Relaxed crystal structures

Co2Zn2GaAl3 (C2/m), relaxed in PBE:
{"group": "C2/m", "cell": {"a": 8.986, "b": 8.982, "c": 6.087, "beta": 90.24}, "sites": [["Co", "4i", 0.3526, 0, 0.0006], ["Co", "4h", 0, 0.148, 0.5], ["Zn", "4e", 0.25, 0.25, 0], ["Zn", "4f", 0.25, 0.25, 0.5], ["Ga", "4i", 0.1576, 0, 0.2576], ["Al", "4i", 0.1614, 0, 0.7368], ["Al", "8j", 0.4985, 0.1594, 0.7614]]}

MgCoAl2 (P42/mnm), relaxed in PBE:
{"group": "P4_2/mnm", "cell": {"a": 6.635, "c": 5.916}, "sites": [["Co", "4f", 0.3538, 0.3538, 0], ["Mg", "4c", 0, 0.5, 0], ["Al", "8j", 0.1528, 0.1528, 0.2561]]}

CoNiAl2 (Fm-3m), relaxed in PBE:
{"group": "Fm-3m", "cell": {"a": 5.757}, "sites": [["Co", "4a", 0, 0, 0], ["Ni", "4b", 0.5, 0.5, 0.5], ["Al", "8c", 0.25, 0.25, 0.25]]}

Co2GaAl5 (P-6m2), relaxed in PBE:
{"group": "P-6m2", "cell": {"a": 4.154, "c": 7.576}, "sites": [["Ga", "1a", 0, 0, 0], ["Al", "1b", 0, 0, 0.5], ["Co", "1c", "1/3", "2/3", 0], ["Co", "1f", "2/3", "1/3", 0.5], ["Al", "2h", "1/3", "2/3", 0.328], ["Al", "2i", "2/3", "1/3", 0.1745]]}
